Relaxed structures from a DFT study of an adlayer of NH on Rh(211)

They can include metastable forms and reference structures, such as a clean host or a free molecule. Learned potentials proposed many of the starting structures, and made any amorphous part.

A slab (H6N6Rh72), relaxed in rev-vdW-DF2 with the first 36 atoms held:
84
Lattice="10.4379 0 0 -2.0876 10.227 0 0 0 25" pbc="T T F"
Rh 9.394 0.852 6
Rh 7.307 2.557 6
Rh 5.219 4.261 6
Rh 3.131 5.966 6
Rh 1.044 7.67 6
Rh -1.044 9.375 6
Rh 3.479 0 6.778
Rh 1.392 1.704 6.778
Rh -0.696 3.409 6.778
Rh 7.654 5.114 6.778
Rh 5.567 6.818 6.778
Rh 3.479 8.523 6.778
Rh 5.915 0.852 7.556
Rh 3.827 2.557 7.556
Rh 1.74 4.261 7.556
Rh -0.348 5.966 7.556
Rh 8.002 7.67 7.556
Rh 5.915 9.375 7.556
Rh 0 0 8.334
Rh 8.35 1.704 8.334
Rh 6.263 3.409 8.334
Rh 4.175 5.114 8.334
Rh 2.088 6.818 8.334
Rh 0 8.523 8.334
Rh 2.436 0.852 9.112
Rh 0.348 2.557 9.112
Rh 8.698 4.261 9.112
Rh 6.611 5.966 9.112
Rh 4.523 7.67 9.112
Rh 2.436 9.375 9.112
Rh 6.959 0 9.89
Rh 4.871 1.704 9.89
Rh 2.783 3.409 9.89
Rh 0.696 5.114 9.89
Rh -1.392 6.818 9.89
Rh 6.959 8.523 9.89
Rh 9.389 0.841 10.638
Rh 3.127 5.953 10.639
Rh 7.31 2.553 10.661
Rh 5.216 4.247 10.674
Rh 1.047 7.667 10.661
Rh -1.046 9.36 10.674
Rh 1.383 1.69 11.396
Rh 9.726 3.391 11.441
Rh 7.652 5.099 11.427
Rh 5.559 6.803 11.395
Rh 3.463 8.504 11.441
Rh 1.389 10.213 11.427
Rh 5.924 0.872 12.164
Rh 3.84 2.534 12.182
Rh 1.713 4.258 12.155
Rh -0.338 5.986 12.163
Rh 8.015 7.648 12.182
Rh 5.888 9.371 12.155
Rh 6.276 3.406 13.036
Rh 4.135 5.087 13.031
Rh 0.013 8.52 13.035
Rh 8.31 10.2 13.03
Rh 8.383 1.722 13.052
Rh 2.12 6.835 13.052
Rh 2.395 0.788 13.772
Rh 0.362 2.558 13.761
Rh 8.672 4.251 13.769
Rh 6.571 5.902 13.773
Rh 4.537 7.671 13.76
Rh 2.41 9.365 13.768
Rh 4.859 1.747 14.487
Rh 9.035 6.859 14.486
Rh 6.987 0.053 14.583
N 9.032 0.297 14.583
Rh 2.768 3.38 14.552
Rh 0.725 5.167 14.582
N 2.769 5.41 14.583
Rh 6.943 8.494 14.551
N 1.601 1.908 15.185
N 5.776 7.022 15.185
N 5.197 0.047 15.392
H 9.423 0.764 15.414
N 9.373 5.159 15.393
H 3.16 5.878 15.413
H 1.427 1.627 16.158
H 5.602 6.741 16.157
H 9.143 4.91 16.362
H 2.879 10.024 16.362

A slab (H6N6Rh72), relaxed in rev-vdW-DF2 with the first 36 atoms held:
84
Lattice="10.4379 0 0 -2.0876 10.227 0 0 0 25" pbc="T T F"
Rh 9.394 0.852 6
Rh 7.307 2.557 6
Rh 5.219 4.261 6
Rh 3.131 5.966 6
Rh 1.044 7.67 6
Rh -1.044 9.375 6
Rh 3.479 0 6.778
Rh 1.392 1.704 6.778
Rh -0.696 3.409 6.778
Rh 7.654 5.114 6.778
Rh 5.567 6.818 6.778
Rh 3.479 8.523 6.778
Rh 5.915 0.852 7.556
Rh 3.827 2.557 7.556
Rh 1.74 4.261 7.556
Rh -0.348 5.966 7.556
Rh 8.002 7.67 7.556
Rh 5.915 9.375 7.556
Rh 0 0 8.334
Rh 8.35 1.704 8.334
Rh 6.263 3.409 8.334
Rh 4.175 5.114 8.334
Rh 2.088 6.818 8.334
Rh 0 8.523 8.334
Rh 2.436 0.852 9.112
Rh 0.348 2.557 9.112
Rh 8.698 4.261 9.112
Rh 6.611 5.966 9.112
Rh 4.523 7.67 9.112
Rh 2.436 9.375 9.112
Rh 6.959 0 9.89
Rh 4.871 1.704 9.89
Rh 2.783 3.409 9.89
Rh 0.696 5.114 9.89
Rh -1.392 6.818 9.89
Rh 6.959 8.523 9.89
Rh 9.378 0.844 10.636
Rh 5.214 4.244 10.636
Rh 7.297 2.546 10.674
Rh 3.122 5.948 10.665
Rh 1.034 7.659 10.659
Rh -1.059 9.362 10.665
Rh 1.376 1.683 11.408
Rh 9.725 3.391 11.439
Rh 7.64 5.093 11.439
Rh 5.549 6.798 11.408
Rh 3.466 8.51 11.41
Rh 1.382 10.212 11.41
Rh 5.913 0.85 12.158
Rh 3.815 2.533 12.175
Rh 1.738 4.279 12.165
Rh -0.34 5.976 12.191
Rh 8.021 7.672 12.165
Rh 5.894 9.358 12.175
Rh -0.002 0.021 13.031
Rh 4.196 5.116 13.031
Rh 2.086 6.797 13.04
Rh -0.02 8.517 13.04
Rh 8.354 1.711 13.066
Rh 6.268 3.414 13.066
Rh 2.427 0.815 13.688
Rh 0.404 2.56 13.743
Rh 6.603 6.021 13.743
Rh 4.488 7.655 13.688
Rh 8.68 4.239 13.79
Rh 2.372 9.297 13.759
Rh 2.867 3.405 14.543
Rh 6.938 8.604 14.544
N 8.944 0.408 14.608
Rh 4.857 1.684 14.556
N 4.874 3.731 14.608
Rh 0.733 5.115 14.565
Rh -1.398 6.854 14.565
Rh 4.854 10.209 14.556
H 9.331 0.868 15.441
N 1.138 3.349 15.414
H 5.247 4.202 15.441
N -1.037 5.122 15.424
N 7.229 6.898 15.414
N 3.071 10.153 15.383
H 2.822 9.849 16.331
H 0.908 3.044 16.367
H 9.162 4.829 16.381
H 6.976 6.611 16.367

A slab (H8N8Rh72), relaxed in rev-vdW-DF2 with the first 36 atoms held:
88
Lattice="10.4379 0 0 -2.0876 10.227 0 0 0 25" pbc="T T F"
Rh 9.394 0.852 6
Rh 7.307 2.557 6
Rh 5.219 4.261 6
Rh 3.131 5.966 6
Rh 1.044 7.67 6
Rh -1.044 9.375 6
Rh 3.479 0 6.778
Rh 1.392 1.704 6.778
Rh -0.696 3.409 6.778
Rh 7.654 5.114 6.778
Rh 5.567 6.818 6.778
Rh 3.479 8.523 6.778
Rh 5.915 0.852 7.556
Rh 3.827 2.557 7.556
Rh 1.74 4.261 7.556
Rh -0.348 5.966 7.556
Rh 8.002 7.67 7.556
Rh 5.915 9.375 7.556
Rh 0 0 8.334
Rh 8.35 1.704 8.334
Rh 6.263 3.409 8.334
Rh 4.175 5.114 8.334
Rh 2.088 6.818 8.334
Rh 0 8.523 8.334
Rh 2.436 0.852 9.112
Rh 0.348 2.557 9.112
Rh 8.698 4.261 9.112
Rh 6.611 5.966 9.112
Rh 4.523 7.67 9.112
Rh 2.436 9.375 9.112
Rh 6.959 0 9.89
Rh 4.871 1.704 9.89
Rh 2.783 3.409 9.89
Rh 0.696 5.114 9.89
Rh -1.392 6.818 9.89
Rh 6.959 8.523 9.89
Rh 9.389 0.842 10.659
Rh 7.304 2.553 10.668
Rh 5.21 4.254 10.659
Rh 3.126 5.955 10.659
Rh 1.041 7.667 10.667
Rh -1.053 9.367 10.659
Rh 1.382 1.692 11.395
Rh 9.724 3.39 11.447
Rh 7.64 5.092 11.447
Rh 5.556 6.805 11.395
Rh 3.461 8.504 11.446
Rh 1.377 10.206 11.446
Rh 5.923 0.863 12.156
Rh 3.831 2.528 12.155
Rh 1.71 4.259 12.155
Rh -0.339 5.976 12.156
Rh 8.006 7.641 12.155
Rh 5.886 9.373 12.155
Rh 8.368 1.713 13.053
Rh 6.268 3.428 13.054
Rh 4.159 5.093 13.077
Rh 2.105 6.827 13.053
Rh 0.005 8.541 13.053
Rh 8.333 10.207 13.076
Rh 2.455 0.892 13.767
Rh 0.383 2.584 13.768
Rh 8.699 4.262 13.765
Rh 6.63 6.006 13.768
Rh 4.558 7.698 13.767
Rh 2.435 9.374 13.764
Rh 6.951 0.034 14.603
N 8.924 0.425 14.609
Rh 4.906 1.704 14.603
Rh 2.808 3.44 14.631
N 4.894 3.715 14.609
Rh 0.688 5.148 14.603
N 2.663 5.538 14.609
Rh -1.357 6.817 14.603
Rh 6.984 8.554 14.632
N -1.369 8.829 14.609
N 1.614 1.976 15.207
N 5.789 7.091 15.207
H 9.331 0.907 15.422
H 5.285 4.211 15.422
N 9.344 5.052 15.44
H 3.07 6.02 15.421
H -0.978 9.325 15.422
N 3.08 10.164 15.438
H 1.424 1.743 16.189
H 5.598 6.858 16.189
H 9.106 4.76 16.394
H 2.842 9.872 16.392

A slab (H8N8Rh72), relaxed in rev-vdW-DF2 with the first 36 atoms held:
88
Lattice="10.4379 0 0 -2.0876 10.227 0 0 0 25" pbc="T T F"
Rh 9.394 0.852 6
Rh 7.307 2.557 6
Rh 5.219 4.261 6
Rh 3.131 5.966 6
Rh 1.044 7.67 6
Rh -1.044 9.375 6
Rh 3.479 0 6.778
Rh 1.392 1.704 6.778
Rh -0.696 3.409 6.778
Rh 7.654 5.114 6.778
Rh 5.567 6.818 6.778
Rh 3.479 8.523 6.778
Rh 5.915 0.852 7.556
Rh 3.827 2.557 7.556
Rh 1.74 4.261 7.556
Rh -0.348 5.966 7.556
Rh 8.002 7.67 7.556
Rh 5.915 9.375 7.556
Rh 0 0 8.334
Rh 8.35 1.704 8.334
Rh 6.263 3.409 8.334
Rh 4.175 5.114 8.334
Rh 2.088 6.818 8.334
Rh 0 8.523 8.334
Rh 2.436 0.852 9.112
Rh 0.348 2.557 9.112
Rh 8.698 4.261 9.112
Rh 6.611 5.966 9.112
Rh 4.523 7.67 9.112
Rh 2.436 9.375 9.112
Rh 6.959 0 9.89
Rh 4.871 1.704 9.89
Rh 2.783 3.409 9.89
Rh 0.696 5.114 9.89
Rh -1.392 6.818 9.89
Rh 6.959 8.523 9.89
Rh 7.297 2.555 10.626
Rh 1.034 7.668 10.626
Rh 9.398 0.859 10.664
Rh 5.211 4.263 10.674
Rh 3.135 5.972 10.664
Rh -1.052 9.377 10.674
Rh 1.387 1.698 11.416
Rh 7.646 5.105 11.407
Rh 5.562 6.812 11.416
Rh 1.384 10.219 11.407
Rh 9.744 3.392 11.457
Rh 3.482 8.506 11.457
Rh 5.916 0.829 12.146
Rh -0.346 5.942 12.146
Rh 3.798 2.565 12.194
Rh 1.742 4.266 12.175
Rh 7.973 7.679 12.194
Rh 5.917 9.38 12.175
Rh 8.334 1.753 13.008
Rh 6.261 3.353 13.013
Rh 2.071 6.867 13.009
Rh -0.001 8.467 13.013
Rh 4.127 5.091 13.053
Rh 8.302 10.205 13.053
Rh 8.699 4.283 13.759
Rh 2.436 9.396 13.758
Rh 2.396 0.803 13.87
Rh 0.292 2.575 13.893
Rh 6.572 5.917 13.87
Rh 4.467 7.688 13.894
Rh 2.791 3.395 14.519
Rh 6.967 8.509 14.518
Rh 6.999 0.097 14.575
Rh 4.844 1.701 14.558
N 6.811 2.139 14.608
Rh 0.736 5.209 14.575
Rh 9.021 6.815 14.558
N 0.551 7.251 14.607
N 0.605 0.789 14.703
N 4.781 5.903 14.703
N 3.71 0.231 15.241
N 7.886 5.346 15.241
H 7.221 2.635 15.411
H 0.96 7.748 15.41
N 1.105 3.529 15.485
N 5.281 8.643 15.485
H 0.356 0.499 15.658
H 4.532 5.612 15.658
H 3.51 0.001 16.222
H 7.687 5.117 16.222
H 0.911 3.262 16.459
H 5.087 8.376 16.458

A slab (H8N8Rh72), relaxed in rev-vdW-DF2 with the first 36 atoms held:
88
Lattice="10.4379 0 0 -2.0876 10.227 0 0 0 25" pbc="T T F"
Rh 9.394 0.852 6
Rh 7.307 2.557 6
Rh 5.219 4.261 6
Rh 3.131 5.966 6
Rh 1.044 7.67 6
Rh -1.044 9.375 6
Rh 3.479 0 6.778
Rh 1.392 1.704 6.778
Rh -0.696 3.409 6.778
Rh 7.654 5.114 6.778
Rh 5.567 6.818 6.778
Rh 3.479 8.523 6.778
Rh 5.915 0.852 7.556
Rh 3.827 2.557 7.556
Rh 1.74 4.261 7.556
Rh -0.348 5.966 7.556
Rh 8.002 7.67 7.556
Rh 5.915 9.375 7.556
Rh 0 0 8.334
Rh 8.35 1.704 8.334
Rh 6.263 3.409 8.334
Rh 4.175 5.114 8.334
Rh 2.088 6.818 8.334
Rh 0 8.523 8.334
Rh 2.436 0.852 9.112
Rh 0.348 2.557 9.112
Rh 8.698 4.261 9.112
Rh 6.611 5.966 9.112
Rh 4.523 7.67 9.112
Rh 2.436 9.375 9.112
Rh 6.959 0 9.89
Rh 4.871 1.704 9.89
Rh 2.783 3.409 9.89
Rh 0.696 5.114 9.89
Rh -1.392 6.818 9.89
Rh 6.959 8.523 9.89
Rh -1.056 9.364 10.634
Rh 9.403 0.868 10.651
Rh 7.294 2.553 10.654
Rh 5.205 4.245 10.673
Rh 3.123 5.958 10.668
Rh 1.035 7.656 10.678
Rh 1.38 1.679 11.433
Rh 9.728 3.389 11.441
Rh 7.64 5.098 11.403
Rh 5.548 6.807 11.416
Rh 3.468 8.506 11.434
Rh 1.384 10.207 11.398
Rh 5.914 0.816 12.167
Rh 3.801 2.55 12.161
Rh 1.712 4.254 12.18
Rh -0.325 5.962 12.17
Rh 7.985 7.67 12.168
Rh 5.925 9.388 12.158
Rh 0.009 0.009 13.031
Rh 8.341 1.725 13.041
Rh -0.03 8.518 13.012
Rh 6.25 3.414 13.101
Rh 4.182 5.104 13.138
Rh 2.01 6.807 13.122
Rh 8.684 4.306 13.74
Rh 6.67 6 13.691
Rh 2.478 0.854 13.757
Rh 0.344 2.502 13.764
Rh 4.578 7.749 13.842
Rh 2.412 9.38 13.764
N 3.365 6.357 14.466
Rh 7.022 0.009 14.575
N 6.998 2.019 14.635
Rh 2.767 3.377 14.597
Rh 0.627 5.02 14.642
Rh -1.379 6.86 14.557
Rh 7.017 8.525 14.566
N -1.413 8.912 14.605
Rh 4.917 1.71 14.65
N 4.763 3.769 14.659
N 3.706 0.247 15.201
H 7.399 2.52 15.439
H 3.179 6.077 15.438
H -1.015 9.401 15.415
N 1.025 3.242 15.471
H 5.162 4.26 15.473
N 9.253 5.147 15.457
N 5.304 8.551 15.518
H 1.414 10.198 16.168
H 0.766 2.882 16.397
H 8.977 4.87 16.407
H 5.067 8.269 16.476

A slab (H8N8Rh72), relaxed in rev-vdW-DF2 with the first 36 atoms held:
88
Lattice="10.4379 0 0 -2.0876 10.227 0 0 0 25" pbc="T T F"
Rh 9.394 0.852 6
Rh 7.307 2.557 6
Rh 5.219 4.261 6
Rh 3.131 5.966 6
Rh 1.044 7.67 6
Rh -1.044 9.375 6
Rh 3.479 0 6.778
Rh 1.392 1.704 6.778
Rh -0.696 3.409 6.778
Rh 7.654 5.114 6.778
Rh 5.567 6.818 6.778
Rh 3.479 8.523 6.778
Rh 5.915 0.852 7.556
Rh 3.827 2.557 7.556
Rh 1.74 4.261 7.556
Rh -0.348 5.966 7.556
Rh 8.002 7.67 7.556
Rh 5.915 9.375 7.556
Rh 0 0 8.334
Rh 8.35 1.704 8.334
Rh 6.263 3.409 8.334
Rh 4.175 5.114 8.334
Rh 2.088 6.818 8.334
Rh 0 8.523 8.334
Rh 2.436 0.852 9.112
Rh 0.348 2.557 9.112
Rh 8.698 4.261 9.112
Rh 6.611 5.966 9.112
Rh 4.523 7.67 9.112
Rh 2.436 9.375 9.112
Rh 6.959 0 9.89
Rh 4.871 1.704 9.89
Rh 2.783 3.409 9.89
Rh 0.696 5.114 9.89
Rh -1.392 6.818 9.89
Rh 6.959 8.523 9.89
Rh 5.215 4.247 10.631
Rh -1.056 9.364 10.64
Rh 9.391 0.848 10.656
Rh 7.307 2.549 10.671
Rh 3.12 5.957 10.669
Rh 1.037 7.657 10.672
Rh 1.377 1.686 11.407
Rh 9.724 3.396 11.444
Rh 7.639 5.097 11.431
Rh 5.541 6.807 11.413
Rh 3.472 8.524 11.403
Rh 1.39 10.199 11.434
Rh 7.988 7.656 12.135
Rh 5.914 0.863 12.165
Rh 3.819 2.543 12.163
Rh 1.74 4.28 12.169
Rh -0.345 5.966 12.195
Rh 5.881 9.368 12.191
Rh 6.278 3.42 13.049
Rh 4.208 5.091 13.009
Rh -0.02 8.522 13.039
Rh 0.028 0.007 13.081
Rh 8.38 1.705 13.065
Rh 2.041 6.767 13.086
Rh 2.471 0.89 13.687
Rh 6.588 6.029 13.726
Rh 0.408 2.581 13.754
Rh 8.658 4.266 13.77
Rh 4.511 7.666 13.762
Rh 2.379 9.361 13.932
Rh 6.914 0.058 14.577
Rh 4.85 1.758 14.562
Rh 2.833 3.44 14.552
N 4.85 3.8 14.609
Rh 0.651 5.099 14.617
Rh 6.944 8.644 14.618
N -1.236 8.972 14.568
N 8.859 0.465 14.666
Rh 8.964 6.898 14.741
N 2.79 7.574 14.701
H 5.243 4.29 15.422
N 9.305 5.099 15.443
H -0.86 9.464 15.392
N 5.198 0.105 15.526
H 9.291 0.941 15.468
N 1.111 3.345 15.451
N 7.062 6.856 15.456
H 2.607 7.271 15.667
H 0.888 3.027 16.401
H 9.04 4.769 16.38
H 6.751 6.562 16.389
H 2.909 10.056 16.494

A slab (H12N12Rh72), relaxed in rev-vdW-DF2 with the first 36 atoms held:
96
Lattice="10.4379 0 0 -2.0876 10.227 0 0 0 25" pbc="T T F"
Rh 9.394 0.852 6
Rh 7.307 2.557 6
Rh 5.219 4.261 6
Rh 3.131 5.966 6
Rh 1.044 7.67 6
Rh -1.044 9.375 6
Rh 3.479 0 6.778
Rh 1.392 1.704 6.778
Rh -0.696 3.409 6.778
Rh 7.654 5.114 6.778
Rh 5.567 6.818 6.778
Rh 3.479 8.523 6.778
Rh 5.915 0.852 7.556
Rh 3.827 2.557 7.556
Rh 1.74 4.261 7.556
Rh -0.348 5.966 7.556
Rh 8.002 7.67 7.556
Rh 5.915 9.375 7.556
Rh 0 0 8.334
Rh 8.35 1.704 8.334
Rh 6.263 3.409 8.334
Rh 4.175 5.114 8.334
Rh 2.088 6.818 8.334
Rh 0 8.523 8.334
Rh 2.436 0.852 9.112
Rh 0.348 2.557 9.112
Rh 8.698 4.261 9.112
Rh 6.611 5.966 9.112
Rh 4.523 7.67 9.112
Rh 2.436 9.375 9.112
Rh 6.959 0 9.89
Rh 4.871 1.704 9.89
Rh 2.783 3.409 9.89
Rh 0.696 5.114 9.89
Rh -1.392 6.818 9.89
Rh 6.959 8.523 9.89
Rh 9.39 0.859 10.657
Rh 7.309 2.563 10.678
Rh 5.221 4.264 10.681
Rh 3.137 5.97 10.678
Rh 1.051 7.668 10.657
Rh -1.041 9.378 10.687
Rh 1.386 1.696 11.449
Rh 9.74 3.405 11.439
Rh 7.656 5.113 11.44
Rh 5.566 6.819 11.44
Rh 3.476 8.52 11.439
Rh 1.385 10.219 11.449
Rh 5.909 0.838 12.129
Rh 3.811 2.537 12.139
Rh 1.727 4.253 12.129
Rh -0.364 5.969 12.147
Rh 5.921 9.36 12.147
Rh 8.019 7.69 12.158
Rh 10.416 0.013 13.021
Rh 0.017 8.504 13.021
Rh 8.338 1.701 13.051
Rh 6.248 3.397 13.07
Rh 4.166 5.097 13.07
Rh 2.086 6.806 13.052
Rh 0.375 2.617 13.845
Rh 8.717 4.314 13.839
Rh 6.642 6.004 13.848
Rh 4.571 7.699 13.839
Rh 2.49 9.413 13.845
Rh 2.417 0.83 13.888
N 9.138 0.356 14.635
N 6.94 2.074 14.645
N 2.733 5.51 14.644
N 0.609 7.32 14.635
Rh 7.065 0.058 14.673
Rh 4.923 1.754 14.676
Rh 2.823 3.469 14.676
N 4.824 3.778 14.653
Rh 0.732 5.229 14.673
Rh -1.343 6.899 14.727
Rh 7.028 8.586 14.726
N 3.73 0.289 15.241
N 1.626 2.008 15.241
N -0.443 3.756 15.231
N 7.886 5.417 15.242
N 5.818 7.105 15.242
N 3.769 8.84 15.231
H 9.523 0.891 15.426
H 7.354 2.602 15.425
H 5.25 4.299 15.43
H 3.167 6.021 15.425
H 1.056 7.804 15.426
N 8.567 8.362 15.941
H -1.214 9.165 15.855
H 3.555 0.05 16.225
H 1.426 1.789 16.225
H -0.635 3.529 16.215
H 7.687 5.17 16.22
H 5.617 6.862 16.22
H 3.585 8.606 16.215

A slab (H12N12Rh72), relaxed in rev-vdW-DF2 with the first 36 atoms held:
96
Lattice="10.4379 0 0 -2.0876 10.227 0 0 0 25" pbc="T T F"
Rh 9.394 0.852 6
Rh 7.307 2.557 6
Rh 5.219 4.261 6
Rh 3.131 5.966 6
Rh 1.044 7.67 6
Rh -1.044 9.375 6
Rh 3.479 0 6.778
Rh 1.392 1.704 6.778
Rh -0.696 3.409 6.778
Rh 7.654 5.114 6.778
Rh 5.567 6.818 6.778
Rh 3.479 8.523 6.778
Rh 5.915 0.852 7.556
Rh 3.827 2.557 7.556
Rh 1.74 4.261 7.556
Rh -0.348 5.966 7.556
Rh 8.002 7.67 7.556
Rh 5.915 9.375 7.556
Rh 0 0 8.334
Rh 8.35 1.704 8.334
Rh 6.263 3.409 8.334
Rh 4.175 5.114 8.334
Rh 2.088 6.818 8.334
Rh 0 8.523 8.334
Rh 2.436 0.852 9.112
Rh 0.348 2.557 9.112
Rh 8.698 4.261 9.112
Rh 6.611 5.966 9.112
Rh 4.523 7.67 9.112
Rh 2.436 9.375 9.112
Rh 6.959 0 9.89
Rh 4.871 1.704 9.89
Rh 2.783 3.409 9.89
Rh 0.696 5.114 9.89
Rh -1.392 6.818 9.89
Rh 6.959 8.523 9.89
Rh 1.043 7.669 10.638
Rh 9.387 0.854 10.657
Rh 7.308 2.559 10.674
Rh 5.222 4.256 10.66
Rh 3.133 5.967 10.689
Rh -1.043 9.376 10.687
Rh 1.388 1.698 11.445
Rh 9.739 3.407 11.432
Rh 7.655 5.111 11.435
Rh 5.565 6.813 11.442
Rh 3.475 8.516 11.438
Rh 1.384 10.224 11.444
Rh 5.903 0.843 12.129
Rh 3.806 2.551 12.158
Rh 1.749 4.283 12.163
Rh -0.347 5.972 12.168
Rh 8.023 7.685 12.157
Rh 5.912 9.348 12.156
Rh 10.402 0.006 13.024
Rh 4.19 5.081 13.032
Rh 2.064 6.825 13.014
Rh 0.015 8.508 13.01
Rh 8.332 1.694 13.055
Rh 6.267 3.398 13.065
Rh 0.364 2.596 13.83
Rh 8.732 4.301 13.816
Rh 6.656 6.001 13.833
Rh 2.48 9.43 13.834
Rh 2.393 0.824 13.873
Rh 4.513 7.634 13.855
N 9.116 0.331 14.635
N 6.917 2.086 14.627
N 4.741 3.899 14.639
N 0.759 7.281 14.611
Rh 7.042 0.046 14.664
Rh 4.893 1.811 14.662
Rh 2.784 3.469 14.693
Rh 0.767 5.213 14.7
Rh -1.263 6.889 14.713
Rh 7.016 8.556 14.723
N 3.728 0.325 15.222
N 1.591 1.988 15.244
N -0.444 3.733 15.221
N 7.926 5.431 15.213
N 5.797 7.074 15.228
N 3.748 8.819 15.216
H 9.501 0.865 15.426
H 7.338 2.6 15.413
H 5.15 4.393 15.444
H 1.175 7.753 15.424
H -1.204 9.17 15.826
N 8.596 8.351 15.885
N 2.201 4.844 16.047
H 3.558 0.086 16.207
H 1.343 1.748 16.214
H -0.655 3.453 16.19
H 7.727 5.183 16.191
H 5.568 6.809 16.195
H 3.551 8.562 16.192
H 1.752 4.315 16.824

A slab (H12N12Rh72), relaxed in rev-vdW-DF2 with the first 36 atoms held:
96
Lattice="10.4379 0 0 -2.0876 10.227 0 0 0 25" pbc="T T F"
Rh 9.394 0.852 6
Rh 7.307 2.557 6
Rh 5.219 4.261 6
Rh 3.131 5.966 6
Rh 1.044 7.67 6
Rh -1.044 9.375 6
Rh 3.479 0 6.778
Rh 1.392 1.704 6.778
Rh -0.696 3.409 6.778
Rh 7.654 5.114 6.778
Rh 5.567 6.818 6.778
Rh 3.479 8.523 6.778
Rh 5.915 0.852 7.556
Rh 3.827 2.557 7.556
Rh 1.74 4.261 7.556
Rh -0.348 5.966 7.556
Rh 8.002 7.67 7.556
Rh 5.915 9.375 7.556
Rh 0 0 8.334
Rh 8.35 1.704 8.334
Rh 6.263 3.409 8.334
Rh 4.175 5.114 8.334
Rh 2.088 6.818 8.334
Rh 0 8.523 8.334
Rh 2.436 0.852 9.112
Rh 0.348 2.557 9.112
Rh 8.698 4.261 9.112
Rh 6.611 5.966 9.112
Rh 4.523 7.67 9.112
Rh 2.436 9.375 9.112
Rh 6.959 0 9.89
Rh 4.871 1.704 9.89
Rh 2.783 3.409 9.89
Rh 0.696 5.114 9.89
Rh -1.392 6.818 9.89
Rh 6.959 8.523 9.89
Rh 7.31 2.563 10.621
Rh 9.397 0.851 10.685
Rh 5.219 4.264 10.679
Rh 3.134 5.964 10.656
Rh 1.046 7.667 10.682
Rh -1.041 9.366 10.653
Rh 3.474 0.006 11.431
Rh 1.386 1.697 11.446
Rh 9.739 3.401 11.43
Rh 7.648 5.121 11.422
Rh 5.565 6.813 11.44
Rh 3.486 8.52 11.432
Rh -0.36 5.947 12.15
Rh 5.926 0.852 12.171
Rh 3.851 2.576 12.167
Rh 1.723 4.251 12.172
Rh 7.987 7.657 12.183
Rh 5.925 9.395 12.157
Rh 8.338 1.713 12.986
Rh 6.284 3.402 12.974
Rh 4.152 5.101 13.029
Rh 8.351 10.188 13.014
Rh 2.108 6.742 13.08
Rh -0.069 8.508 13.08
Rh 2.475 0.921 13.838
Rh 8.709 4.288 13.811
Rh 6.553 5.927 13.842
Rh 4.566 7.744 13.838
Rh 0.282 2.478 13.866
Rh 2.475 9.476 13.948
N 1.316 7.985 14.34
Rh 4.99 1.858 14.621
N 6.97 2.213 14.6
Rh 2.769 3.456 14.6
N 2.798 5.458 14.63
N -1.416 8.952 14.636
Rh 7.082 0.166 14.73
Rh 0.707 5.101 14.703
Rh 9.008 6.847 14.711
Rh 7.036 8.571 14.721
N 1.611 2.001 15.233
N -0.517 3.653 15.23
N 7.83 5.352 15.223
N 5.795 7.102 15.217
N 3.774 0.472 15.265
H 1.035 7.638 15.312
N 3.828 8.898 15.253
H 7.351 2.741 15.395
H 3.193 5.947 15.445
H -0.991 9.42 15.45
H 9.332 0.616 15.841
N 6.544 10.075 15.89
N 0.061 6.48 16.026
H 3.529 0.219 16.231
H 1.446 1.756 16.218
H 9.652 3.407 16.193
H 7.616 5.045 16.182
H 5.595 6.845 16.192
H 3.627 8.606 16.219
H -0.299 6.04 16.891

A slab (H14N14Rh72), relaxed in rev-vdW-DF2 with the first 36 atoms held:
100
Lattice="10.4379 0 0 -2.0876 10.227 0 0 0 25" pbc="T T F"
Rh 9.394 0.852 6
Rh 7.307 2.557 6
Rh 5.219 4.261 6
Rh 3.131 5.966 6
Rh 1.044 7.67 6
Rh -1.044 9.375 6
Rh 3.479 0 6.778
Rh 1.392 1.704 6.778
Rh -0.696 3.409 6.778
Rh 7.654 5.114 6.778
Rh 5.567 6.818 6.778
Rh 3.479 8.523 6.778
Rh 5.915 0.852 7.556
Rh 3.827 2.557 7.556
Rh 1.74 4.261 7.556
Rh -0.348 5.966 7.556
Rh 8.002 7.67 7.556
Rh 5.915 9.375 7.556
Rh 0 0 8.334
Rh 8.35 1.704 8.334
Rh 6.263 3.409 8.334
Rh 4.175 5.114 8.334
Rh 2.088 6.818 8.334
Rh 0 8.523 8.334
Rh 2.436 0.852 9.112
Rh 0.348 2.557 9.112
Rh 8.698 4.261 9.112
Rh 6.611 5.966 9.112
Rh 4.523 7.67 9.112
Rh 2.436 9.375 9.112
Rh 6.959 0 9.89
Rh 4.871 1.704 9.89
Rh 2.783 3.409 9.89
Rh 0.696 5.114 9.89
Rh -1.392 6.818 9.89
Rh 6.959 8.523 9.89
Rh 9.397 0.849 10.667
Rh 7.312 2.563 10.666
Rh 5.215 4.263 10.667
Rh 3.134 5.962 10.667
Rh 1.049 7.677 10.666
Rh -1.048 9.377 10.667
Rh 3.471 0.006 11.431
Rh -0.688 3.402 11.431
Rh 7.646 5.12 11.431
Rh 3.487 8.516 11.431
Rh 1.384 1.696 11.453
Rh 5.559 6.809 11.453
Rh 5.905 0.84 12.164
Rh 3.828 2.54 12.152
Rh 1.724 4.258 12.152
Rh -0.358 5.953 12.164
Rh 8.003 7.654 12.152
Rh 5.899 9.372 12.152
Rh 8.378 1.625 13.058
Rh 6.179 3.42 13.058
Rh 4.165 5.101 13.061
Rh 2.116 6.738 13.058
Rh -0.083 8.534 13.058
Rh 8.341 10.215 13.061
Rh 2.468 0.908 13.844
Rh 0.396 2.599 13.845
Rh 6.643 6.021 13.844
Rh 4.571 7.713 13.844
Rh 8.771 4.351 13.942
Rh 2.509 9.464 13.942
N 7.571 2.88 14.286
N 1.308 7.994 14.286
N 9.007 0.436 14.678
Rh 2.858 3.5 14.694
N 4.889 3.798 14.678
N 2.744 5.55 14.678
Rh 7.033 8.614 14.694
N -1.374 8.912 14.678
Rh 7.039 0.034 14.762
Rh 4.889 1.79 14.762
Rh 0.776 5.148 14.762
Rh -1.374 6.903 14.762
N 1.667 2.042 15.239
N 5.842 7.155 15.239
N 3.7 0.341 15.294
H 7.312 2.563 15.277
N -0.406 3.694 15.294
N 7.876 5.455 15.294
H 1.049 7.676 15.277
N 3.769 8.807 15.294
H 9.437 0.951 15.459
H 5.307 4.323 15.459
H 3.175 6.064 15.458
H -0.956 9.437 15.459
N 6.402 1.449 16.058
N 0.139 6.562 16.058
H 3.458 0.002 16.236
H 1.468 1.797 16.218
H -0.69 3.388 16.236
H 7.633 5.115 16.236
H 5.642 6.91 16.217
H 3.485 8.501 16.236
H 6.053 1.021 16.933
H -0.21 6.135 16.933
